Relaxed structures: R-3c TeO3(01-12) on Fddd RuAl2(101)

3 cells of TeO3(01-12) on 2 of RuAl2(101), with [2-1-10] along [10-1]; the film is strained by +2.5% and +1.9% in the plane and +0.3% along its normal. The learned potential PET-MAD placed the film on the substrate, for up to three pairs of terminations. DFT then relaxed up to 6 Å on each side of the interface, with the rest of the substrate held and the rest of the film rigid, and the same atoms of each slab alone.

The interface (88 Al, 108 O, 44 Ru and 36 Te atoms), relaxed in r2SCAN+rVV10:
276
Lattice="4.9759 0 0 0 15.9251 0 0 0 57.6" pbc="T T F"
Al 3.57 3.375 6.717
Al 1.078 6.576 6.717
Al 3.57 11.338 6.717
Al 1.078 14.538 6.717
Al 3.672 0.454 6.842
Al 1.185 1.532 6.848
Al 3.672 8.416 6.842
Al 1.185 9.495 6.848
Ru 1.101 4.008 7.049
Ru 1.101 11.97 7.049
Ru 3.585 5.936 7.052
Ru 3.585 13.899 7.052
Al 4.96 2.662 8.902
Al 2.472 7.287 8.9
Al 4.96 10.625 8.902
Al 2.472 15.25 8.9
Ru 0.026 0.015 8.99
Ru 2.513 1.968 8.996
Al 2.559 4.578 8.962
Al 0.072 5.37 8.961
Ru 0.026 7.978 8.99
Ru 2.513 9.931 8.996
Al 2.559 12.54 8.962
Al 0.072 13.333 8.961
Al 1.446 0.626 11.008
Al 3.934 1.363 11.009
Al 1.402 3.335 11.007
Ru 3.897 3.982 11.05
Al 3.888 6.616 11.007
Al 1.446 8.589 11.008
Al 3.934 9.326 11.009
Al 1.402 11.297 11.007
Ru 3.897 11.945 11.05
Al 3.888 14.579 11.007
Ru 1.408 5.967 11.051
Ru 1.408 13.93 11.051
Ru 2.791 0 13.09
Ru 0.303 1.991 13.09
Al 2.791 2.621 13.09
Al 0.303 4.611 13.09
Al 2.791 5.342 13.09
Al 0.303 7.332 13.09
Ru 2.791 7.963 13.09
Ru 0.303 9.953 13.09
Al 2.791 10.583 13.09
Al 0.303 12.574 13.09
Al 2.791 13.304 13.09
Al 0.303 15.295 13.09
Al 4.169 0.63 15.162
Al 1.681 1.36 15.162
Al 4.169 3.351 15.162
Ru 1.681 3.981 15.162
Ru 4.169 5.972 15.162
Al 1.681 6.602 15.162
Al 4.169 8.593 15.162
Al 1.681 9.323 15.162
Al 4.169 11.314 15.162
Ru 1.681 11.944 15.162
Ru 4.169 13.934 15.162
Al 1.681 14.565 15.162
Ru 0.572 0 17.233
Ru 3.06 1.991 17.233
Al 0.572 2.621 17.233
Al 3.06 4.611 17.233
Al 0.572 5.342 17.233
Al 3.06 7.332 17.233
Ru 0.572 7.963 17.233
Ru 3.06 9.953 17.233
Al 0.572 10.583 17.233
Al 3.06 12.574 17.233
Al 0.572 13.304 17.233
Al 3.06 15.295 17.233
Al 1.95 0.63 19.304
Al 4.438 1.36 19.304
Al 1.95 3.351 19.304
Ru 4.438 3.981 19.304
Ru 1.95 5.972 19.304
Al 4.438 6.602 19.304
Al 1.95 8.593 19.304
Al 4.438 9.323 19.304
Al 1.95 11.314 19.304
Ru 4.438 11.944 19.304
Ru 1.95 13.934 19.304
Al 4.438 14.565 19.304
Ru 3.329 0 21.375
Ru 0.841 1.991 21.375
Al 3.329 2.621 21.375
Al 0.841 4.611 21.375
Al 3.329 5.342 21.375
Al 0.841 7.332 21.375
Ru 3.329 7.963 21.375
Ru 0.841 9.953 21.375
Al 3.329 10.583 21.375
Al 0.841 12.574 21.375
Al 3.329 13.304 21.375
Al 0.841 15.295 21.375
Ru 2.216 3.978 23.408
Ru 4.698 5.979 23.425
Al 4.719 11.281 23.39
Ru 2.224 11.94 23.402
Ru 4.732 13.933 23.437
Al 4.745 0.617 23.479
Al 2.263 1.374 23.469
Al 4.718 3.335 23.467
Al 2.233 6.613 23.484
Al 4.706 8.562 23.479
Al 2.225 9.309 23.453
Al 2.254 14.584 23.47
Al 1.127 10.647 25.444
Al 3.607 12.52 25.38
Ru 3.683 1.987 25.513
Al 1.194 2.675 25.544
Al 3.47 4.559 25.463
Al 0.955 5.443 25.515
Ru 3.632 9.994 25.491
Al 1.098 13.346 25.544
Al 3.63 7.332 25.648
Ru 1.13 7.983 25.557
Al 3.712 15.268 25.568
Ru 1.222 15.881 25.579
Ru 2.471 5.739 27.446
Ru 0.003 4.106 27.465
Al 0.002 9.409 27.539
Ru 4.934 12.053 27.47
Ru 2.75 13.607 27.464
Al 2.452 10.987 27.585
Al 0.194 1.586 27.728
Al 0.142 14.778 27.805
Al 2.579 0.168 27.912
Al 2.713 3.046 27.861
Al 4.832 6.719 27.987
Al 2.356 8.209 28.009
O 1.529 9.759 28.536
O 4.255 0.285 28.599
O 1.836 1.622 28.602
O 1.679 4.237 28.636
O 4.041 8.347 28.666
O 3.286 12.035 28.733
O 1.627 14.819 28.798
O 1.386 6.987 28.864
O 0.904 12.481 30.459
Te 2.624 11.168 31.246
Te 2.486 0.721 31.272
O 4.36 1.344 31.343
Te 0.08 3.166 31.267
Te 2.826 5.882 31.269
O 4.698 6.117 31.335
Te 4.842 8.394 31.308
Te 0.005 13.854 31.277
O 3.296 3.833 31.421
O 2.997 7.977 31.494
O 4.354 10.309 31.506
O 3.341 12.916 31.603
O 0.722 3.208 33.04
O 2.057 5.783 33.02
O 0.657 8.386 33.043
O 1.947 11.041 33.022
O 0.763 13.71 33.013
O 1.897 0.603 33.096
O 4.138 1.423 34.328
O 3.522 9.361 34.348
O 4.13 12.024 34.328
O 3.553 14.708 34.277
O 3.531 4.058 34.359
O 4.139 6.711 34.359
Te 2.592 0.37 34.872
Te 0.101 3.02 34.879
Te 2.594 5.672 34.869
Te 0.096 8.323 34.877
Te 2.59 10.973 34.862
Te 0.101 13.632 34.866
O 1.68 2.008 35.327
O 1.006 4.665 35.323
O 1.68 7.316 35.327
O 1.006 9.973 35.323
O 1.68 12.624 35.327
O 1.006 15.282 35.323
O 3.254 0.202 36.643
O 4.412 2.853 36.644
O 3.254 5.51 36.643
O 4.412 8.162 36.644
O 3.254 10.819 36.643
O 4.412 13.47 36.644
O 1 1.044 37.968
O 1.685 3.7 37.964
O 1 6.352 37.968
O 1.685 9.008 37.964
O 1 11.661 37.968
O 1.685 14.316 37.964
Te 2.588 0.054 38.424
Te 0.1 2.707 38.424
Te 2.588 5.362 38.424
Te 0.1 8.015 38.424
Te 2.588 10.67 38.424
Te 0.1 13.323 38.424
O 3.494 1.714 38.882
O 4.168 4.365 38.886
O 3.494 7.023 38.882
O 4.168 9.674 38.886
O 3.494 12.331 38.882
O 4.168 14.982 38.886
O 0.766 2.559 40.203
O 1.924 5.211 40.204
O 0.766 7.868 40.203
O 1.924 10.519 40.204
O 0.766 13.176 40.203
O 1.924 15.828 40.204
O 4.173 0.749 41.524
O 3.489 3.401 41.528
O 4.173 6.057 41.524
O 3.489 8.71 41.528
O 4.173 11.366 41.524
O 3.489 14.018 41.528
Te 0.1 2.411 41.984
Te 2.588 5.064 41.983
Te 0.1 7.719 41.984
Te 2.588 10.373 41.983
Te 0.1 13.028 41.984
Te 2.588 15.681 41.983
O 1.68 1.414 42.446
O 1.006 4.072 42.442
O 1.68 6.723 42.446
O 1.006 9.38 42.442
O 1.68 12.031 42.446
O 1.006 14.688 42.442
O 4.412 2.26 43.763
O 3.254 4.917 43.762
O 4.412 7.569 43.763
O 3.254 10.225 43.762
O 4.412 12.877 43.763
O 3.254 15.534 43.762
O 1 0.451 45.087
O 1.685 3.106 45.083
O 1 5.759 45.087
O 1.685 8.415 45.083
O 1 11.067 45.087
O 1.685 13.723 45.083
Te 2.587 4.759 45.526
Te 2.587 10.067 45.526
Te 2.587 15.375 45.526
Te 0.103 2.1 45.596
Te 0.103 7.408 45.596
Te 0.103 12.716 45.596
O 3.492 1.082 46.077
O 4.156 3.754 46.059
O 3.492 6.391 46.077
O 4.156 9.062 46.059
O 3.492 11.699 46.077
O 4.156 14.37 46.059
O 1.815 4.636 47.284
O 1.815 9.944 47.284
O 1.815 15.253 47.284
O 0.781 1.97 47.438
O 0.781 7.278 47.438
O 0.781 12.586 47.438
O 3.564 2.901 48.62
O 3.564 8.21 48.62
O 3.564 13.518 48.62
O 4.244 0.124 48.71
O 4.244 5.433 48.71
O 4.244 10.741 48.71
Te 2.593 4.504 48.979
Te 2.593 9.812 48.979
Te 2.593 15.121 48.979
Te 0.128 1.838 49.307
Te 0.128 7.147 49.307
Te 0.128 12.455 49.307
O 1.803 0.794 49.677
O 1.803 6.102 49.677
O 1.803 11.41 49.677
O 1.179 3.491 49.776
O 1.179 8.799 49.776
O 1.179 14.107 49.776
O 4.496 1.774 50.996
O 4.496 7.083 50.996
O 4.496 12.391 50.996

The strained slab of R-3c TeO3(01-12) alone (108 O and 36 Te atoms), relaxed in r2SCAN+rVV10:
144
Lattice="4.9759 0 0 0 15.9251 0 0 0 35.84" pbc="T T F"
O 3.156 0.715 7.154
O 3.156 6.023 7.154
O 3.156 11.332 7.154
O 1.5 4.31 8.401
O 1.5 9.619 8.4
O 1.5 14.927 8.401
O 0.893 1.701 8.502
O 0.893 7.01 8.502
O 0.893 12.318 8.502
Te 2.569 0.653 8.826
Te 2.569 5.961 8.826
Te 2.569 11.269 8.825
Te 0.095 3.292 9.158
Te 0.095 8.6 9.158
Te 0.095 13.908 9.158
O 3.441 2.357 9.434
O 3.441 7.665 9.434
O 3.441 12.973 9.434
O 4.094 4.877 9.506
O 4.095 10.186 9.505
O 4.094 15.493 9.505
O 1.937 0.525 10.711
O 1.937 5.834 10.711
O 1.938 11.143 10.71
O 0.849 3.171 10.856
O 0.849 8.48 10.856
O 0.849 13.788 10.856
O 4.17 1.434 12.083
O 3.53 4.066 12.103
O 4.17 6.743 12.083
O 3.53 9.375 12.103
O 4.17 12.051 12.082
O 3.53 14.683 12.103
Te 2.595 0.402 12.531
Te 2.595 5.71 12.531
Te 2.595 11.018 12.531
Te 0.114 3.053 12.609
Te 0.114 8.361 12.609
Te 0.114 13.669 12.609
O 1.691 2.043 13.047
O 1.017 4.7 13.043
O 1.691 7.351 13.047
O 1.017 10.009 13.043
O 1.691 12.66 13.047
O 1.017 15.317 13.043
O 3.265 0.237 14.363
O 4.423 2.889 14.364
O 3.265 5.545 14.363
O 4.423 8.197 14.364
O 3.265 10.854 14.363
O 4.423 13.505 14.364
O 1.012 1.079 15.688
O 1.696 3.735 15.684
O 1.012 6.388 15.688
O 1.696 9.043 15.684
O 1.012 11.696 15.688
O 1.696 14.352 15.684
Te 2.599 0.089 16.144
Te 0.112 2.742 16.144
Te 2.599 5.397 16.144
Te 0.112 8.05 16.144
Te 2.599 10.706 16.144
Te 0.112 13.359 16.144
O 3.505 1.749 16.602
O 4.179 4.4 16.606
O 3.505 7.058 16.602
O 4.179 9.709 16.606
O 3.505 12.366 16.602
O 4.179 15.017 16.606
O 0.777 2.595 17.923
O 1.935 5.246 17.924
O 0.777 7.903 17.923
O 1.935 10.555 17.924
O 0.777 13.211 17.923
O 1.935 15.863 17.924
O 4.184 0.784 19.244
O 3.5 3.437 19.248
O 4.184 6.093 19.244
O 3.5 8.745 19.248
O 4.184 11.401 19.244
O 3.5 14.053 19.248
Te 0.111 2.446 19.703
Te 2.599 5.099 19.703
Te 0.111 7.755 19.703
Te 2.599 10.408 19.703
Te 0.111 13.063 19.703
Te 2.599 15.716 19.703
O 1.691 1.45 20.166
O 1.017 4.107 20.162
O 1.691 6.758 20.166
O 1.017 9.415 20.162
O 1.691 12.066 20.166
O 1.017 14.724 20.162
O 4.423 2.296 21.483
O 3.265 4.952 21.482
O 4.423 7.604 21.483
O 3.265 10.261 21.482
O 4.423 12.912 21.483
O 3.265 15.569 21.482
O 1.012 0.486 22.807
O 1.696 3.142 22.803
O 1.012 5.794 22.807
O 1.696 8.45 22.803
O 1.012 11.103 22.807
O 1.696 13.758 22.803
Te 2.599 4.794 23.246
Te 2.599 10.102 23.246
Te 2.599 15.411 23.246
Te 0.114 2.135 23.316
Te 0.114 7.443 23.316
Te 0.114 12.752 23.316
O 3.503 1.118 23.797
O 4.167 3.789 23.779
O 3.503 6.426 23.797
O 4.167 9.097 23.779
O 3.503 11.734 23.797
O 4.167 14.406 23.779
O 1.826 4.671 25.004
O 1.826 9.98 25.004
O 1.826 15.288 25.004
O 0.793 2.005 25.158
O 0.793 7.313 25.158
O 0.793 12.621 25.158
O 3.575 2.937 26.34
O 3.575 8.245 26.34
O 3.575 13.553 26.34
O 4.255 0.159 26.43
O 4.255 5.468 26.43
O 4.255 10.776 26.43
Te 2.604 4.539 26.699
Te 2.604 9.848 26.699
Te 2.604 15.156 26.699
Te 0.139 1.873 27.027
Te 0.139 7.182 27.027
Te 0.139 12.49 27.027
O 1.814 0.829 27.397
O 1.814 6.137 27.397
O 1.814 11.446 27.397
O 1.19 3.526 27.496
O 1.19 8.834 27.496
O 1.19 14.143 27.496
O 4.507 1.809 28.716
O 4.507 7.118 28.716
O 4.507 12.426 28.716
